Relaxed structures: amorphous La57Si33Al10 oxide

A learned potential made each cell by melting and quenching, and DFT then relaxed it at 0 K.

A cell of the glass, with its volume free (Al4La22O63Si12), relaxed in r2SCAN+rVV10:
101
Lattice="11.3382 0 0 0 11.3382 0 0 0 11.3382" pbc="T T T"
Si 3.462 3.738 0.104
Si 9.355 3.097 0.223
O 1.864 0.069 0.306
O 4.462 2.411 0.386
O 7.922 2.383 0.544
La 8.608 7.807 0.46
La 1.088 8.951 0.526
O 6.418 5.564 0.608
La 4.201 6.998 0.583
O 9.715 9.985 0.925
La 7.387 11.245 0.918
La 0.828 5.339 1.201
O 3.409 4.687 1.44
O 10.583 7.044 1.369
O 10.179 3.562 1.535
O 2.153 7.333 1.602
O 4.794 0.034 1.725
Al 1.724 0.374 2.021
Al 4.31 1.714 1.987
Al 6.632 5.646 2.334
Si 10.047 10.531 2.425
O 2.636 1.778 2.479
O 0.101 0.068 2.581
O 7.697 7.079 2.583
O 4.645 8.825 2.655
O 8.91 0.334 2.757
O 7.125 9.731 2.806
O 2.572 10.361 2.856
O 5.253 6.511 2.985
Si 4.221 10.352 2.957
Al 6.294 8.195 3.127
O 5.077 2.613 3.229
O 7.156 4.27 3.229
O 10.222 9.267 3.432
O 0.736 5.166 3.491
La 9.919 6.623 3.736
La 9.859 2.396 3.76
La 2.697 3.781 3.793
Si 6.278 3.231 4.128
O 4.8 10.934 4.356
O 7.384 2.174 4.675
O 0.737 2.675 4.726
La 7.539 10.972 4.766
La 3.82 7.173 4.894
O 6.128 8.158 4.957
La 0.706 9.612 4.961
O 9.747 4.296 5.105
O 5.605 3.966 5.432
O 9.551 0.637 5.484
O 8.122 6.395 5.497
O 11.138 7.345 5.535
O 1.606 0.261 5.578
O 2.747 5.203 5.586
Si 7.395 7.758 5.895
Si 1.272 1.784 5.985
O 2.826 8.913 6.009
O 8.407 8.998 5.974
O 2.804 2.356 6.226
La 0.402 4.978 6.167
La 7.928 4.192 6.509
La 3.82 11.257 6.521
O 6.714 0.11 7.221
O 0.27 2.032 7.237
O 4.425 6.531 7.227
O 0.044 10.023 7.218
La 4.004 4.003 7.396
O 6.873 7.493 7.456
La 9.442 0.573 7.741
La 10.1 8.047 7.707
O 9.676 4.908 8
O 0.867 6.608 8.019
O 4.804 1.775 8.172
Si 5.733 6.542 8.202
O 7.471 2.4 8.296
O 6.316 5.039 8.311
Si 6.33 1.233 8.359
O 1.802 4.255 8.412
O 4.482 9.963 8.362
La 2.973 8.184 8.542
O 8.915 9.784 8.632
O 2.137 11.155 8.6
Si 0.679 10.411 8.685
La 6.719 9.481 8.961
Si 1.297 5.584 9.206
O 11.028 0.096 9.403
O 5.319 7.329 9.534
O 0.757 8.982 9.461
La 0.888 2.092 9.613
Si 9.727 5.327 9.556
O 9.275 6.874 9.696
O 6.366 0.511 9.858
O 11.285 5.121 10.073
O 4.209 4.386 10.158
O 2.235 6.361 10.259
O 10.183 2.313 10.442
La 3.856 11.156 10.413
La 6.467 3.762 10.484
O 8.858 4.49 10.671
O 3.288 9.014 10.85
O 1.926 3.327 11.239
O 6.885 9.289 11.248

A cell of the glass, with its volume free (Al3La21O62Si13), relaxed in r2SCAN+rVV10:
99
Lattice="11.4252 0 0 0 11.4252 0 0 0 11.4252" pbc="T T T"
Si 0.785 0.203 0.102
O 0.091 10.203 0.351
O 10.024 5.524 0.615
O 4.843 4.449 0.775
La 2.441 4.847 0.783
Si 8.375 5.809 0.92
O 8.279 7.42 0.875
O 8.795 10.302 1.024
O 0.354 3.535 1.255
La 6.256 8.737 1.252
O 0.661 0.929 1.567
O 1.184 7.597 1.646
La 10.371 8.461 1.656
O 9.077 2.78 1.81
La 6.775 3.241 1.976
Si 0.989 2.389 2.232
O 5.017 10.887 2.216
O 7.221 0.909 2.31
O 7.989 5.335 2.439
O 2.487 2.863 2.483
La 9.563 0.624 2.897
O 2.619 5.825 2.934
O 3.448 8.318 2.87
Si 2.107 7.399 2.971
Si 5.924 0.466 3.139
La 10.239 4.462 3.196
O 6.266 7.792 3.28
O 5.155 1.858 3.535
O 10.321 6.801 3.455
O 0.09 2.366 3.596
O 10.187 9.809 3.833
La 4.678 6.265 4.23
O 1.387 7.674 4.411
La 8.126 7.233 4.453
O 6.219 11.141 4.549
La 3.935 9.897 4.616
O 6.879 3.398 4.831
O 8.85 0.844 4.925
La 1.984 3.293 5.01
O 0.262 5.001 4.98
Al 5.277 2.697 5.101
O 4.157 4.028 5.105
Al 11.417 6.807 5.079
O 2.519 0.903 5.219
O 9.008 4.904 5.364
Si 9.828 9.524 5.401
O 8.167 9.589 5.535
O 6.625 5.895 5.636
O 4.111 7.874 5.628
O 10.088 7.92 5.712
Al 7.625 11.303 5.664
Si 7.491 4.525 5.834
O 2.189 10.014 6.321
Si 1.993 0.175 6.567
O 5.32 1.795 6.634
O 10.45 10.185 6.721
O 5.03 10.5 6.852
O 0.394 6.709 6.983
O 0.72 0.831 7.317
O 1.317 3.626 7.31
La 10.655 4.561 7.293
La 2.499 7.842 7.292
O 7.688 0.231 7.421
O 7.539 4.141 7.409
Si 4.725 0.525 7.474
O 3.119 0.705 7.742
O 7.951 7.784 8.136
La 10.061 0.438 8.278
La 10.373 8.201 8.352
La 6.656 9.567 8.414
O 9.707 2.738 8.67
O 4.788 7.713 8.671
La 7.093 2.23 8.775
O 1.2 8.877 8.841
O 5.338 0.589 8.984
La 1.782 2.37 9.023
La 7.086 5.932 9.117
O 9.712 5.819 9.319
O 5.548 4.063 9.464
O 9.1 10.025 9.674
O 0.48 4.778 10.312
Si 4.533 7.594 10.272
O 0.1 1.187 10.412
O 8.573 0.969 10.571
O 3.386 2.981 10.639
Si 10.782 5.92 10.562
O 3.199 6.737 10.655
O 11.149 7.473 10.73
O 6.769 10.399 10.815
Si 4.925 3.524 10.858
O 5.925 7.1 10.939
O 4.304 9.121 10.927
Si 8.374 10.801 10.949
La 1.837 8.772 10.98
La 9.94 2.983 11.094
O 2.32 11.377 11.066
La 4.628 0.206 11.268
O 5.891 2.244 11.275
O 7.734 4.759 11.286

A cell of the glass, with its volume free (Al4La22O63Si12), relaxed in r2SCAN+rVV10:
101
Lattice="11.5179 0 0 0 11.5179 0 0 0 11.5179" pbc="T T T"
O 4.016 1.567 0.141
O 2.262 10.627 0.09
O 6.092 6.565 0.273
O 9.686 2.411 0.83
O 0.377 8.707 0.905
O 8.715 6.504 1.323
O 1.677 1.523 1.441
O 11.414 5.202 1.403
La 3.207 3.627 1.548
O 5.921 0.639 1.595
O 3.955 9.168 1.831
La 6.845 5.036 2.135
O 9.295 11.249 2.085
Al 10.057 5.954 2.232
La 3.184 11.415 2.152
La 11.481 2.545 2.335
Si 0.602 8.182 2.414
La 8.422 8.847 2.364
O 1.761 7.098 2.689
O 4.53 5.196 2.84
Si 5.87 1.586 2.963
O 4.386 2.262 3.028
O 7.017 2.706 2.978
O 10.726 7.43 2.961
O 0.899 9.523 3.334
O 9.697 4.709 3.4
La 3.893 7.636 3.517
O 7.166 6.981 3.552
Si 9.616 11.46 3.649
O 1.639 3.676 3.657
O 6.893 9.84 3.713
O 10.677 1.129 3.996
O 2.012 0.19 4.195
O 5.807 0.618 4.294
O 9.785 10.01 4.316
O 8.307 0.54 4.531
La 0.403 5.352 4.583
Si 1.576 10.205 4.656
O 6.736 4.749 4.818
Si 6.959 11.045 4.757
La 4.289 4.123 4.923
La 8.631 3.074 4.964
Si 6.773 6.387 5.004
O 2.643 6.02 5.1
O 2.887 9.328 5.072
O 5.251 6.819 5.421
O 10.919 3.609 5.703
La 0.968 1.666 5.873
O 0.723 10.461 6.037
O 7.642 6.826 6.293
O 7.1 10.627 6.314
O 3.308 2.433 6.369
Si 2.569 6.116 6.708
La 9.757 10.652 6.704
O 10.682 1.177 7.116
O 8.144 3.204 7.164
O 1.128 5.499 7.177
O 10.067 8.354 7.178
O 3.831 5.227 7.255
O 2.683 7.542 7.428
O 5.52 1.323 7.527
Al 8.769 7.251 7.53
La 2.612 9.85 7.556
Si 3.958 1.778 7.716
La 5.371 7.185 7.82
La 10.417 3.471 8.051
O 2.994 0.546 8.222
O 9.507 5.885 8.364
O 4.704 9.28 8.477
La 6.303 10.911 8.572
La 0.139 7.388 8.66
O 1.075 2.857 8.788
O 7.669 8.062 8.78
O 4.134 2.839 8.941
La 6.691 3.082 8.932
O 8.662 10.688 9.003
La 2.611 4.498 9.273
O 6.224 5.442 9.407
O 1.408 9.198 9.582
O 9.006 2.418 9.817
Al 8.72 9.147 9.824
O 4.098 6.762 9.955
O 10.066 8.097 10.122
O 0.893 5.956 10.4
La 1.708 1.233 10.492
O 6.617 1.277 10.552
La 8.379 6.362 10.551
O 10.297 4.461 10.723
Si 5.203 5.801 10.682
O 11.271 11.295 10.834
O 5.147 10.787 10.903
La 3.822 8.925 11.1
Al 0.714 9.845 11.124
Si 9.151 3.32 11.152
O 4.409 4.513 11.236
La 9.033 0.238 11.303
O 7.784 4.128 11.412
Si 0.255 4.875 11.383
Si 5.41 0.75 11.513
O 1.299 3.633 11.456
O 8.158 9.482 11.465

A cell of the glass, with its volume free (Al4La20O60Si12), relaxed in r2SCAN+rVV10:
96
Lattice="11.1671 0 0 0 11.1671 0 0 0 11.1671" pbc="T T T"
La 7.998 6.465 0.02
Si 6.572 0.511 0.178
O 6.835 2.089 0.359
O 3.643 8.614 0.498
O 6.483 4.891 0.743
O 0.852 8.962 0.813
O 2.954 0.508 1.047
O 6.096 7.7 1.021
O 1.951 2.917 1.231
O 10.222 3.137 1.249
La 4.247 4.51 1.185
O 2.3 5.769 1.227
La 9.719 10.692 1.421
O 6.002 10.906 1.452
O 9.079 8.33 1.646
Si 2.019 1.488 1.962
La 7.888 3.375 2.039
O 9.24 5.748 2.078
La 0.586 4.645 2.295
La 2.57 9.534 2.345
O 0.774 0.532 2.451
O 8.557 1.09 2.763
Si 9.057 7.196 2.816
Al 5.884 7.596 2.761
O 5.232 3.031 2.889
O 4.83 6.237 3.126
Al 5.969 10.526 3.088
O 5.057 9.031 3.356
O 2.769 1.803 3.453
O 7.486 7.327 3.469
O 2.34 7.39 3.619
O 2.789 4.768 3.709
Si 4.379 2.041 3.828
O 4.939 0.523 3.885
Si 3.419 6.243 3.995
O 10.014 7.374 4.113
O 0.222 3.223 4.185
O 7.793 4.092 4.248
Al 8.52 0.35 4.321
O 7.233 10.317 4.283
O 9.919 10.465 4.537
O 2.204 10.044 4.715
La 0.607 0.493 4.931
O 4.323 2.663 5.321
La 5.866 4.54 5.305
La 8.252 8.483 5.519
La 2.081 3.564 5.611
La 9.614 3.886 5.559
O 3.867 6.342 5.569
La 1.081 7.709 5.63
O 8.517 1.419 5.733
La 4.504 10.233 5.797
O 0.787 5.414 6.181
O 7.38 6.364 6.508
O 6.178 0.538 6.766
O 10.269 7.874 6.839
O 6.001 8.806 6.847
Si 7.338 1.648 6.869
O 0.001 2.475 6.856
O 6.996 3.222 6.888
O 0.773 10.498 7.253
O 2.715 8.564 7.386
O 4.706 4.567 7.711
O 3.361 11.129 7.699
O 9.274 4.971 7.769
Si 8.085 6.041 7.933
La 4.786 7 7.909
Si 2.179 10.021 7.922
O 9.085 9.839 8.015
O 2.489 2.995 8.184
Si 9.871 8.444 8.285
La 10.282 0.879 8.44
O 7.972 1.42 8.377
La 0.388 4.491 8.374
Si 3.517 4.143 8.721
La 6.813 10.237 8.677
O 8.679 7.386 8.775
O 2.553 5.466 8.903
O 6.915 5.697 9.004
O 11.022 8.416 9.418
La 6.694 3.391 9.518
O 2.048 10.048 9.566
O 5.613 8.53 9.719
O 10.724 2.754 9.758
La 3.254 1.111 9.934
O 5.466 0.511 10.092
O 4.213 3.451 10.058
Al 0.571 9.699 10.442
O 4.356 6.469 10.482
O 10.787 11.11 10.546
O 8.654 4.179 10.636
La 1.911 6.994 10.726
O 11.115 5.124 10.779
O 7.893 10.865 10.846
Si 10.194 3.748 10.927
Si 4.933 7.89 11.046

A cell of the glass, with its volume free (Al4La22O65Si13), relaxed in r2SCAN+rVV10:
104
Lattice="11.4465 0 0 0 11.4465 0 0 0 11.4465" pbc="T T T"
Si 5.982 8.096 0.019
O 6.822 6.703 0.391
O 9.658 3.006 0.588
La 7.26 10.886 0.631
La 11.21 1.164 0.915
O 1.962 6.891 1.058
O 10.886 7.823 1.21
O 8.762 9.151 1.201
O 4.1 2.802 1.26
O 11.244 10.383 1.309
O 7.295 4.038 1.417
Si 3.468 4.286 1.443
O 5.78 9.007 1.363
La 3.571 0.275 1.575
Al 6.449 5.568 1.631
O 2.367 9.644 1.622
Si 8.903 3.773 1.763
Si 10.233 9.215 1.81
O 8.956 0.527 1.892
O 4.717 5.29 1.887
O 5.805 0.384 2.346
O 9.534 5.14 2.291
La 3.73 7.927 2.327
O 2.249 4.374 2.498
O 1.562 1.041 2.663
La 0.301 6.058 2.806
La 6.106 2.501 3.048
O 8.718 2.755 3.081
O 7.017 6.203 3.178
Si 8.987 1.087 3.399
O 10.464 9.291 3.415
O 3.625 10.419 3.681
La 1.254 10.32 3.782
O 1.977 7.416 3.933
O 10.361 0.687 4.134
O 5.331 7.998 4.134
O 7.826 8.768 4.088
Si 6.84 7.486 4.177
La 1.901 2.759 4.325
O 11.255 3.939 4.327
O 7.724 0.672 4.354
La 5.706 10.469 4.405
O 4.307 2.159 4.482
O 10.09 6.887 4.534
Al 9.516 8.52 4.657
La 8.752 5.058 4.776
O 6.659 3.534 5.157
O 7.199 6.816 5.645
O 9.193 2.806 5.71
Al 2.191 7.617 5.667
Si 10.71 3.371 5.785
O 2.808 4.657 5.804
O 1.336 9.15 5.916
Si 4.267 1.706 6.066
O 0.169 2.097 6.183
La 5.109 5.629 6.173
O 9.593 9.318 6.219
O 5.122 0.356 6.267
O 3.803 7.472 6.328
La 9.356 0.516 6.364
O 2.708 1.658 6.412
O 10.536 4.724 6.641
Si 6.801 3.015 6.712
O 5.107 2.831 7.05
O 1.418 6.557 7.02
Si 2.297 5.162 7.263
O 7.45 1.709 7.426
O 7.269 4.389 7.438
La 7.704 8.329 7.736
La 11.424 8.701 7.71
O 5.714 9.402 7.791
O 3.7 5.42 8.135
O 1.604 4.039 8.23
O 10.915 11.2 8.188
La 1.023 1.649 8.251
O 6.188 6.621 8.419
La 5.907 0.044 8.612
O 9.736 7.305 8.616
O 8.431 10.638 8.574
La 4.022 7.931 8.693
La 10.839 5.065 8.887
O 3.424 1.132 9.044
O 10.548 2.75 8.983
Al 7.013 5.203 9.019
O 2.41 9.96 9.174
Si 9.841 10.805 9.413
La 4.046 3.471 9.567
O 6.093 3.962 9.836
O 8.555 5.163 9.875
O 1.78 6.964 9.891
La 8.407 2.589 9.995
O 10.482 9.421 10.019
Si 2.99 11.283 9.963
O 7.044 8.805 10.432
O 6.814 1.035 10.47
O 9.707 0.463 10.576
O 4.32 10.895 10.797
O 1.755 0.363 10.94
La 9.115 7.329 11.014
O 4.499 7.694 10.983
O 0.235 5.3 11.229
Si 1.697 5.97 11.187
La 1.223 9.047 11.264
O 2.901 4.768 11.355

A cell of the glass, with its volume free (Al4La22O63Si12), relaxed in r2SCAN+rVV10:
101
Lattice="11.4246 0 0 0 11.4246 0 0 0 11.4246" pbc="T T T"
La 4.558 1.149 0.206
O 6.408 2.85 0.264
O 10.407 6.711 0.252
O 3.811 10.4 0.349
O 9.162 1.776 0.408
La 8.119 6.983 0.39
O 9.594 10.43 0.371
Al 8.426 0.236 0.701
O 6.56 5.293 1.001
O 0.522 1.539 1.08
O 0.456 9.455 1.072
O 2.217 5.444 1.423
Si 6.627 3.767 1.609
La 0.612 7.116 1.847
La 10.286 3.262 1.869
O 3.079 1.092 2.014
La 4.39 5.951 2.202
Si 1.523 1.392 2.328
O 8.534 8.334 2.276
La 2.763 9.918 2.27
O 5.21 3.624 2.403
O 7.904 11.374 2.358
O 7.893 3.39 2.541
La 10.415 10.406 2.729
O 10.435 5.712 3.025
O 5.413 0.527 3.116
O 3.219 7.754 3.135
O 1.102 0.085 3.235
O 1.456 2.765 3.191
O 10.11 1.338 3.443
O 6.389 6.996 3.365
Si 7.462 8.192 3.45
Si 6.709 11.074 3.432
O 6.374 9.466 3.466
O 0.192 8.653 3.654
La 4.139 2.394 4.046
La 8.344 2.095 4.545
O 10.209 3.674 4.48
Si 10.342 5.299 4.595
O 4.621 5.046 4.811
O 8.253 8.227 4.921
O 7.362 11.401 4.899
La 4.788 7.881 5.056
O 3.082 9.763 5.068
La 0.508 2.037 5.158
O 8.94 5.725 5.432
O 2.722 1.049 5.501
O 0.127 5.896 5.498
La 1.175 8.116 5.513
O 2.453 3.805 5.831
O 5.592 2.222 5.914
Si 3.537 5.014 6.004
Si 8.222 7.046 6.053
Si 2.626 10.952 6.089
O 2.883 6.505 6.173
O 9.966 1.068 6.366
O 6.7 6.624 6.398
O 1.07 10.672 6.546
O 5.762 9.133 6.645
La 6.492 4.245 6.959
La 6.151 11.274 7.007
O 10.979 3.399 7.05
O 8.367 2.862 7.404
O 3.639 11.044 7.367
Si 9.888 2.306 7.452
O 4.208 4.657 7.481
O 8.879 7.558 7.504
O 11.391 8.196 7.531
La 1.106 5.012 7.707
La 3.63 2.132 7.801
La 10.451 10.622 7.952
O 1.731 3.045 8.545
Si 10.254 7.56 8.477
La 6.016 7.74 8.549
O 8.018 10.763 8.632
O 10.183 1.611 8.901
O 5.728 2.617 8.916
O 6.64 5.507 9.014
O 10.607 6.043 8.979
O 3.704 7.748 9.001
O 5.538 10.306 9.237
O 10.108 8.629 9.699
La 2.967 10.017 9.65
O 3.04 0.888 9.801
O 0.419 10.695 9.821
Si 7.036 10.306 9.888
La 8.059 2.614 9.993
O 2.471 5.588 9.978
La 0.881 1.726 10.227
La 5.031 4.489 10.245
Si 3.149 7.045 10.38
O 7.279 8.762 10.382
Al 10.488 5.326 10.621
O 7.065 0.073 11.02
O 8.987 4.539 10.953
Al 10.956 9.665 10.996
O 0.323 4.17 11.062
O 2.119 8.031 11.101
O 3.175 3.227 11.244
O 4.487 6.655 11.249
Al 2.034 4.528 11.386
